Relaxed structures: Pnma ZrPtGe(101) on P63/mmc Mg(10-10)

2 cells of ZrPtGe(101) on 5 of Mg(10-10), with [010] along [2-423]; the film is strained by +3.1% and −1.4% in the plane and −0.6% along its normal. The learned potential PET-MAD placed the film on the substrate, for up to three pairs of terminations. DFT then relaxed up to 6 Å on each side of the interface, with the rest of the substrate held and the rest of the film rigid, and the same atoms of each slab alone.

The interface (24 Ge, 50 Mg, 24 Pt and 24 Zr atoms), relaxed in r2SCAN+rVV10:
122
Lattice="-6.2835 5.2365 0 -9.4253 -5.2365 0 0 0 40.32" pbc="T T F"
Mg -12.571 -1.312 6.676
Mg -9.429 -1.312 6.676
Mg -6.287 -1.312 6.676
Mg -3.146 -1.312 6.676
Mg -6.287 3.925 6.676
Mg -7.858 -3.93 7.44
Mg -11 1.307 7.44
Mg -7.858 1.307 7.44
Mg -4.717 1.307 7.44
Mg -1.575 1.307 7.44
Mg -10.999 -1.31 9.367
Mg -7.857 -1.31 9.367
Mg -4.716 -1.31 9.367
Mg -7.857 3.927 9.367
Mg -4.716 3.927 9.367
Mg -9.427 -3.927 10.218
Mg -12.569 1.31 10.218
Mg -9.427 1.31 10.218
Mg -6.285 1.31 10.218
Mg -3.144 1.31 10.218
Mg -12.567 -1.309 12.073
Mg -9.425 -1.309 12.073
Mg -6.284 -1.309 12.073
Mg -3.142 -1.309 12.073
Mg -6.283 3.927 12.073
Mg -7.854 -3.927 12.979
Mg -10.996 1.309 12.979
Mg -7.854 1.309 12.979
Mg -4.713 1.309 12.979
Mg -1.571 1.309 12.979
Mg -14.15 -1.26 14.811
Mg -10.971 -1.33 14.793
Mg -4.747 -1.285 14.927
Mg -7.881 3.941 14.864
Mg -7.857 -1.315 14.953
Mg -9.412 1.295 15.631
Mg -6.298 1.362 15.594
Mg -12.484 1.345 15.665
Mg -3.123 1.252 15.67
Mg -9.42 -3.89 15.877
Mg -12.592 -1.51 17.331
Mg -6.345 3.999 17.622
Mg -3.189 -1.367 17.685
Mg -9.619 -1.344 17.822
Mg -6.649 -1.454 18.148
Mg -7.873 1.241 18.227
Mg -4.888 1.282 18.16
Mg -13.663 0.844 18.329
Mg -10.74 1.308 18.42
Mg -11.162 -3.678 18.654
Pt -11.865 -0.702 19.713
Pt -8.711 -2.996 19.891
Ge -6.611 2.721 20.016
Ge -3.53 -0.055 20.058
Pt -6.061 0.224 20.347
Pt -9.153 2.752 20.271
Zr -8.916 -0.255 20.719
Zr -5.837 -2.751 20.799
Zr -4.087 2.567 21.044
Zr -0.922 -0.081 21.091
Ge -13.814 0.232 21.087
Ge -10.724 -2.396 21.196
Ge -9.993 1.742 22.437
Ge -6.86 -0.846 22.52
Zr -7.153 2.029 22.633
Zr -4.001 -0.602 22.681
Zr -11.715 -0.383 22.85
Zr -8.55 -3.029 22.877
Pt -11.506 -3.44 23.333
Pt -14.629 -0.794 23.303
Ge -1.425 -0.659 23.717
Ge -4.582 1.977 23.703
Pt -5.686 -2.688 23.915
Pt -8.85 -0.051 23.902
Pt -6.004 0.185 24.77
Pt -9.146 2.792 24.76
Ge -10.264 -1.846 24.96
Ge -13.4 0.765 24.967
Pt -9.624 -4.305 25.388
Pt -12.766 -1.687 25.388
Zr -3.112 0.536 25.787
Zr -6.253 3.154 25.787
Zr -7.697 -1.926 26.024
Zr -10.839 0.692 26.024
Ge -4.825 -1.613 26.148
Ge -7.967 1.006 26.148
Ge -1.022 -0.14 27.519
Ge -4.164 2.478 27.519
Zr -10.714 -2.441 27.64
Zr -13.855 0.177 27.64
Zr -5.876 0.333 27.882
Zr -9.018 2.951 27.882
Pt -5.653 -2.678 28.279
Pt -8.795 -0.06 28.279
Ge -8.146 -2.509 28.707
Ge -11.288 0.109 28.707
Pt -3.022 0.631 28.878
Pt -6.164 3.249 28.878
Pt -9.559 -4.238 29.77
Pt -12.7 -1.62 29.77
Ge -4.485 -1.17 29.984
Ge -7.627 1.448 29.984
Pt -6.994 -1.018 30.507
Pt -10.136 1.6 30.507
Zr -9.817 -1.27 30.81
Zr -12.959 1.348 30.81
Zr -5.032 1.412 30.916
Zr -8.174 4.03 30.916
Ge -2.16 1.746 31.003
Ge -5.302 4.364 31.003
Zr -4.832 -1.588 32.753
Zr -7.974 1.03 32.753
Zr -9.621 -4.311 32.895
Ge -7.629 -1.829 32.925
Zr -12.763 -1.693 32.895
Ge -10.771 0.789 32.925
Pt -2.976 0.717 33.095
Pt -6.117 3.335 33.095
Pt -10.028 -1.539 33.386
Pt -13.169 1.079 33.386
Ge -5.344 1.053 33.711
Ge -8.486 3.671 33.711

The strained slab of Pnma ZrPtGe(101) alone (24 Ge, 24 Pt and 24 Zr atoms), relaxed in r2SCAN+rVV10:
72
Lattice="-6.2835 5.2365 0 -9.4253 -5.2365 0 0 0 26.88" pbc="T T F"
Ge -3.678 -0.202 6.473
Ge -6.777 2.383 6.513
Pt -11.647 -0.331 6.881
Pt -8.177 -2.534 7.051
Pt -6.067 0.051 7.13
Zr -5.467 -2.813 7.316
Ge -14.007 0.119 7.333
Zr -8.939 0.094 7.313
Pt -9.038 2.891 7.346
Ge -10.735 -2.566 7.352
Zr -1.036 -0.08 7.508
Zr -4.177 2.355 7.494
Ge -6.827 -0.866 9.239
Zr -3.985 -0.549 9.301
Zr -7.07 2.036 9.314
Zr -11.735 -0.483 9.446
Ge -9.968 1.738 9.361
Zr -8.601 -3.11 9.512
Pt -14.57 -0.754 9.746
Pt -11.441 -3.357 9.765
Ge -1.357 -0.573 10.262
Ge -4.493 2.046 10.27
Pt -5.778 -2.758 10.436
Pt -8.855 -0.195 10.447
Pt -5.927 0.276 11.422
Pt -9.064 2.901 11.424
Ge -10.268 -1.871 11.588
Ge -13.402 0.739 11.584
Pt -9.604 -4.29 11.99
Pt -12.746 -1.672 11.99
Zr -3.092 0.551 12.39
Zr -6.234 3.17 12.39
Zr -7.677 -1.911 12.626
Zr -10.819 0.708 12.626
Ge -4.805 -1.597 12.75
Ge -7.947 1.021 12.75
Ge -1.002 -0.124 14.122
Ge -4.144 2.494 14.122
Zr -10.694 -2.426 14.243
Zr -13.835 0.193 14.243
Zr -5.857 0.349 14.484
Zr -8.998 2.967 14.484
Pt -5.633 -2.663 14.882
Pt -8.775 -0.044 14.882
Ge -8.126 -2.494 15.309
Ge -11.268 0.124 15.309
Pt -3.003 0.647 15.481
Pt -6.144 3.265 15.481
Pt -9.539 -4.222 16.373
Pt -12.681 -1.604 16.373
Ge -4.465 -1.154 16.587
Ge -7.607 1.464 16.587
Pt -6.974 -1.002 17.109
Pt -10.116 1.616 17.109
Zr -9.798 -1.255 17.413
Zr -12.939 1.364 17.413
Zr -5.013 1.428 17.518
Zr -8.154 4.046 17.518
Ge -2.14 1.762 17.605
Ge -5.282 4.38 17.605
Zr -4.812 -1.573 19.356
Zr -7.954 1.045 19.356
Zr -9.601 -4.296 19.498
Ge -7.609 -1.814 19.528
Zr -12.743 -1.677 19.498
Ge -10.751 0.805 19.528
Pt -2.956 0.733 19.698
Pt -6.098 3.351 19.698
Pt -10.008 -1.523 19.988
Pt -13.15 1.095 19.988
Ge -5.324 1.068 20.314
Ge -8.466 3.686 20.314

The interface (24 Ge, 50 Mg, 24 Pt and 24 Zr atoms), relaxed in r2SCAN+rVV10:
122
Lattice="-6.2835 5.2365 0 -9.4253 -5.2365 0 0 0 40.32" pbc="T T F"
Mg -12.571 -1.312 6.56
Mg -9.429 -1.312 6.56
Mg -6.287 -1.312 6.56
Mg -3.146 -1.312 6.56
Mg -6.287 3.925 6.56
Mg -7.858 -3.93 7.323
Mg -11 1.307 7.323
Mg -7.858 1.307 7.323
Mg -4.717 1.307 7.323
Mg -1.575 1.307 7.323
Mg -10.999 -1.31 9.25
Mg -7.857 -1.31 9.25
Mg -4.716 -1.31 9.25
Mg -7.857 3.927 9.25
Mg -4.716 3.927 9.25
Mg -9.427 -3.927 10.102
Mg -12.569 1.31 10.102
Mg -9.427 1.31 10.102
Mg -6.285 1.31 10.102
Mg -3.144 1.31 10.102
Mg -12.567 -1.309 11.956
Mg -9.425 -1.309 11.956
Mg -6.284 -1.309 11.956
Mg -3.142 -1.309 11.956
Mg -6.283 3.927 11.956
Mg -7.854 -3.927 12.863
Mg -10.996 1.309 12.863
Mg -7.854 1.309 12.863
Mg -4.713 1.309 12.863
Mg -1.571 1.309 12.863
Mg -4.756 3.913 14.501
Mg -4.644 -1.321 14.636
Mg -7.838 -1.291 14.718
Mg -7.818 3.869 14.723
Mg -10.988 -1.283 15.098
Mg -12.739 1.227 15.448
Mg -3.074 1.272 15.501
Mg -9.474 -4.004 15.733
Mg -6.158 1.272 15.819
Mg -9.302 1.436 15.913
Mg -5.894 -1.732 17.25
Mg -4.307 3.434 17.268
Mg -8.797 -1.403 17.665
Mg -11.367 0.512 17.873
Mg -7.167 3.747 17.889
Mg -3.945 0.477 18.264
Mg -8.282 -4.583 18.551
Mg -11.359 -2.571 18.584
Mg -6.925 0.77 18.795
Mg -9.698 2.878 18.882
Ge -12.509 -0.321 20.105
Ge -9.324 -2.83 20.176
Zr -6.478 -2.589 20.252
Zr -9.681 -0.009 20.396
Zr -4.858 2.774 20.41
Zr -1.675 0.115 20.507
Pt -4.554 -0.151 20.797
Pt -7.694 2.494 20.753
Ge -7.071 -0.031 21.349
Ge -10.236 2.578 21.415
Pt -11.374 -2.12 21.546
Pt -14.499 0.512 21.51
Pt -8.515 -1.849 22.431
Pt -11.698 0.746 22.417
Ge -3.385 1.33 22.534
Ge -6.501 3.944 22.54
Pt -2.7 -1.082 23.027
Pt -5.85 1.526 23.014
Zr -5.646 -1.497 23.393
Zr -8.768 1.13 23.392
Zr -10.238 -3.987 23.629
Zr -13.38 -1.364 23.633
Ge -7.359 -3.652 23.779
Ge -10.494 -1.023 23.773
Ge -6.693 0.447 25.132
Ge -9.835 3.065 25.132
Zr -3.817 0.763 25.253
Zr -6.959 3.382 25.253
Zr -8.405 -1.699 25.494
Zr -11.547 0.919 25.494
Pt -11.324 -2.092 25.892
Pt -14.466 0.526 25.892
Ge -1.25 0.695 26.32
Ge -4.392 3.313 26.32
Pt -5.513 -1.344 26.54
Pt -8.654 1.274 26.54
Pt -2.69 -1.09 27.364
Pt -5.832 1.529 27.364
Ge -6.954 -3.128 27.585
Ge -10.095 -0.51 27.585
Pt -9.45 -2.959 28.012
Pt -12.592 -0.34 28.012
Zr -2.938 1.883 28.412
Zr -6.08 4.501 28.412
Zr -7.523 -0.58 28.649
Zr -10.665 2.039 28.649
Ge -4.651 -0.266 28.772
Ge -7.793 2.352 28.772
Ge -10.299 -4.061 30.154
Ge -13.44 -1.443 30.154
Zr -7.437 -3.741 30.273
Zr -10.579 -1.122 30.273
Zr -2.588 -0.981 30.552
Zr -5.73 1.638 30.552
Pt -5.491 -1.306 30.867
Pt -8.633 1.312 30.867
Ge -8.03 -1.188 31.275
Ge -11.171 1.43 31.275
Pt -2.852 1.976 31.547
Pt -5.994 4.594 31.547
Pt -9.424 -2.984 32.371
Pt -12.566 -0.365 32.371
Ge -4.357 0.1 32.92
Pt -6.845 0.287 32.903
Ge -7.499 2.719 32.92
Pt -9.987 2.905 32.903
Zr -6.501 -2.524 33.266
Zr -9.643 0.095 33.266
Zr -1.639 0.217 33.458
Zr -4.781 2.835 33.458
Ge -11.355 -2.123 33.83
Ge -14.497 0.495 33.83

The strained slab of Pnma ZrPtGe(101) alone (24 Ge, 24 Pt and 24 Zr atoms), relaxed in r2SCAN+rVV10:
72
Lattice="-6.2835 5.2365 0 -9.4253 -5.2365 0 0 0 26.88" pbc="T T F"
Ge -9.43 -2.933 6.548
Ge -12.571 -0.314 6.549
Zr -6.583 -2.652 6.918
Zr -9.724 -0.035 6.919
Zr -1.739 0.078 7.134
Zr -4.881 2.696 7.134
Pt -4.537 -0.137 7.511
Ge -7.008 0.069 7.462
Pt -7.679 2.482 7.511
Ge -10.15 2.687 7.463
Pt -11.383 -2.096 7.997
Pt -14.525 0.522 7.997
Pt -8.512 -1.813 8.853
Pt -11.654 0.806 8.853
Ge -3.341 1.36 9.098
Ge -6.483 3.978 9.098
Pt -2.707 -1.109 9.555
Pt -5.848 1.509 9.555
Zr -5.642 -1.495 9.85
Zr -8.784 1.123 9.851
Zr -10.219 -3.94 10.137
Zr -13.36 -1.322 10.138
Ge -7.361 -3.646 10.242
Ge -10.502 -1.027 10.242
Ge -6.714 0.43 11.623
Ge -9.856 3.048 11.623
Zr -3.839 0.747 11.744
Zr -6.981 3.365 11.744
Zr -8.427 -1.716 11.986
Zr -11.569 0.902 11.986
Pt -11.345 -2.109 12.383
Pt -14.487 0.51 12.383
Ge -1.271 0.678 12.811
Ge -4.413 3.297 12.811
Pt -5.534 -1.361 13.031
Pt -8.676 1.257 13.031
Pt -2.711 -1.106 13.855
Pt -5.853 1.512 13.855
Ge -6.975 -3.145 14.076
Ge -10.117 -0.526 14.076
Pt -9.471 -2.975 14.504
Pt -12.613 -0.357 14.504
Zr -2.959 1.866 14.903
Zr -6.101 4.484 14.903
Zr -7.544 -0.596 15.14
Zr -10.686 2.022 15.14
Ge -4.672 -0.283 15.263
Ge -7.814 2.336 15.263
Ge -10.32 -4.078 16.645
Ge -13.462 -1.46 16.645
Zr -7.458 -3.757 16.764
Zr -10.6 -1.139 16.764
Zr -2.609 -0.997 17.043
Zr -5.751 1.621 17.043
Pt -5.512 -1.323 17.358
Pt -8.654 1.295 17.358
Ge -8.051 -1.205 17.766
Ge -11.193 1.413 17.766
Pt -2.874 1.959 18.039
Pt -6.015 4.577 18.039
Pt -9.446 -3.001 18.862
Pt -12.588 -0.382 18.862
Ge -4.379 0.084 19.411
Pt -6.866 0.27 19.394
Ge -7.521 2.702 19.411
Pt -10.008 2.889 19.394
Zr -6.522 -2.541 19.757
Zr -9.664 0.078 19.757
Zr -1.661 0.2 19.949
Zr -4.803 2.818 19.949
Ge -11.377 -2.14 20.321
Ge -14.519 0.479 20.321

The interface (24 Ge, 50 Mg, 24 Pt and 24 Zr atoms), relaxed in r2SCAN+rVV10:
122
Lattice="-6.2835 5.2365 0 -9.4253 -5.2365 0 0 0 40.96" pbc="T T F"
Mg -12.571 -1.312 6.746
Mg -9.429 -1.312 6.746
Mg -6.287 -1.312 6.746
Mg -3.146 -1.312 6.746
Mg -6.287 3.925 6.746
Mg -7.858 -3.93 7.51
Mg -11 1.307 7.51
Mg -7.858 1.307 7.51
Mg -4.717 1.307 7.51
Mg -1.575 1.307 7.51
Mg -10.999 -1.31 9.437
Mg -7.857 -1.31 9.437
Mg -4.716 -1.31 9.437
Mg -7.857 3.927 9.437
Mg -4.716 3.927 9.437
Mg -9.427 -3.927 10.289
Mg -12.569 1.31 10.289
Mg -9.427 1.31 10.289
Mg -6.285 1.31 10.289
Mg -3.144 1.31 10.289
Mg -12.567 -1.309 12.143
Mg -9.425 -1.309 12.143
Mg -6.284 -1.309 12.143
Mg -3.142 -1.309 12.143
Mg -6.283 3.927 12.143
Mg -7.854 -3.927 13.05
Mg -10.996 1.309 13.05
Mg -7.854 1.309 13.05
Mg -4.713 1.309 13.05
Mg -1.571 1.309 13.05
Mg -14.16 -1.275 14.924
Mg -10.973 -1.329 14.928
Mg -4.655 -1.285 14.917
Mg -7.869 -1.347 14.998
Mg -7.81 3.964 15
Mg -12.529 1.309 15.593
Mg -9.4 1.325 15.599
Mg -6.242 1.309 15.666
Mg -3.149 1.366 15.868
Mg -9.481 -3.967 16.034
Mg -12.621 -1.266 17.545
Mg -6.127 -1.369 17.59
Mg -2.975 -1.03 17.782
Mg -9.479 -1.377 17.964
Mg -10.887 1.222 18.126
Mg -7.88 1.399 18.13
Mg -7.484 -3.909 18.327
Mg -4.931 1.476 18.478
Mg -6.187 4.255 18.505
Mg -11.435 -3.475 19.178
Ge -6.572 -0.227 19.941
Ge -9.598 2.594 19.947
Pt -5.887 -2.654 20.173
Pt -9.049 0.112 20.265
Zr -11.819 -0.336 20.601
Zr -8.723 -2.782 20.742
Zr -3.936 -0.197 20.947
Ge -0.991 0.042 20.941
Ge -4.196 2.705 20.878
Zr -6.995 2.407 20.965
Ge -6.679 -3.684 22.353
Ge -9.846 -0.999 22.435
Zr -10.108 1.895 22.537
Zr -6.95 -0.731 22.583
Zr -11.53 -3.218 22.667
Zr -14.648 -0.609 22.706
Pt -1.869 -0.94 23.175
Pt -4.992 1.665 23.166
Ge -4.366 -0.788 23.594
Ge -7.511 1.841 23.593
Pt -8.649 -2.836 23.785
Pt -11.803 -0.213 23.789
Pt -5.811 -2.585 24.628
Pt -8.951 0.048 24.643
Ge -10.06 -4.627 24.82
Ge -13.202 -2.016 24.826
Pt -3.117 0.787 25.26
Pt -6.257 3.41 25.263
Zr -6.06 0.391 25.659
Zr -9.202 3.009 25.659
Zr -10.645 -2.071 25.895
Zr -13.787 0.547 25.895
Ge -7.773 -1.757 26.019
Ge -10.915 0.861 26.019
Ge -3.97 -0.284 27.391
Ge -7.112 2.334 27.391
Zr -1.095 0.033 27.512
Zr -4.237 2.651 27.512
Zr -5.683 -2.43 27.753
Zr -8.825 0.188 27.753
Pt -8.601 -2.823 28.151
Pt -11.743 -0.205 28.151
Ge -11.095 -2.654 28.578
Ge -14.236 -0.036 28.578
Pt -5.932 0.543 28.798
Pt -9.074 3.161 28.798
Pt -3.088 0.83 29.622
Pt -6.23 3.448 29.622
Ge -7.414 -1.286 29.85
Ge -10.555 1.333 29.85
Pt -6.76 -3.718 30.373
Pt -9.902 -1.1 30.373
Zr -9.641 -4.073 30.662
Zr -12.783 -1.455 30.662
Zr -4.817 -1.319 30.813
Zr -7.959 1.299 30.813
Ge -1.947 -1.007 30.936
Ge -5.089 1.611 30.936
Ge -10.702 -2.177 32.512
Ge -13.844 0.441 32.512
Zr -7.773 -1.699 32.646
Zr -10.914 0.92 32.646
Zr -3.118 0.802 32.779
Zr -6.26 3.42 32.779
Pt -5.964 0.529 32.98
Pt -9.105 3.147 32.98
Pt -9.813 -4.326 33.366
Pt -12.955 -1.708 33.366
Ge -5.068 -1.6 33.777
Ge -8.21 1.018 33.777
Pt -6.611 -3.454 34.281
Pt -9.753 -0.836 34.281

The strained slab of Pnma ZrPtGe(101) alone (24 Ge, 24 Pt and 24 Zr atoms), relaxed in r2SCAN+rVV10:
72
Lattice="-6.2835 5.2365 0 -9.4253 -5.2365 0 0 0 28" pbc="T T F"
Ge -6.53 -0.252 6.723
Ge -9.672 2.366 6.723
Pt -5.76 -2.541 7.429
Pt -8.902 0.077 7.429
Zr -8.583 -2.785 7.609
Zr -11.724 -0.167 7.609
Zr -3.877 -0.22 7.753
Ge -1.002 0.122 7.818
Zr -7.018 2.398 7.753
Ge -4.144 2.74 7.818
Ge -6.699 -3.696 9.366
Ge -9.841 -1.078 9.366
Zr -6.9 -0.706 9.469
Zr -10.042 1.912 9.469
Zr -11.52 -3.232 9.601
Zr -14.662 -0.613 9.601
Pt -1.827 -0.94 10.035
Pt -4.968 1.678 10.035
Ge -4.303 -0.74 10.468
Ge -7.444 1.878 10.468
Pt -8.599 -2.788 10.729
Pt -11.741 -0.169 10.729
Pt -5.749 -2.534 11.534
Pt -8.891 0.085 11.534
Ge -10.02 -4.608 11.726
Ge -13.162 -1.99 11.726
Pt -3.076 0.81 12.169
Pt -6.218 3.428 12.169
Zr -6.016 0.416 12.575
Zr -9.158 3.035 12.575
Zr -10.601 -2.046 12.812
Zr -13.743 0.572 12.812
Ge -7.729 -1.732 12.935
Ge -10.871 0.886 12.935
Ge -3.926 -0.259 14.307
Ge -7.068 2.359 14.307
Zr -1.051 0.058 14.428
Zr -4.193 2.676 14.428
Zr -5.639 -2.405 14.67
Zr -8.781 0.213 14.67
Pt -8.558 -2.798 15.067
Pt -11.699 -0.18 15.067
Ge -11.051 -2.629 15.495
Ge -14.192 -0.011 15.495
Pt -5.888 0.568 15.715
Pt -9.03 3.187 15.715
Pt -3.044 0.855 16.539
Pt -6.186 3.474 16.539
Ge -7.37 -1.26 16.767
Ge -10.512 1.358 16.767
Pt -6.716 -3.693 17.29
Pt -9.858 -1.075 17.29
Zr -9.597 -4.048 17.578
Zr -12.739 -1.43 17.578
Zr -4.774 -1.294 17.73
Zr -7.915 1.324 17.73
Ge -1.903 -0.982 17.852
Ge -5.045 1.636 17.852
Ge -10.658 -2.152 19.429
Ge -13.8 0.466 19.429
Zr -7.729 -1.674 19.562
Zr -10.871 0.945 19.562
Zr -3.074 0.827 19.695
Zr -6.216 3.445 19.695
Pt -5.92 0.554 19.896
Pt -9.062 3.172 19.896
Pt -9.77 -4.301 20.283
Pt -12.911 -1.683 20.283
Ge -5.024 -1.575 20.693
Ge -8.166 1.043 20.693
Pt -6.567 -3.429 21.197
Pt -9.709 -0.81 21.197
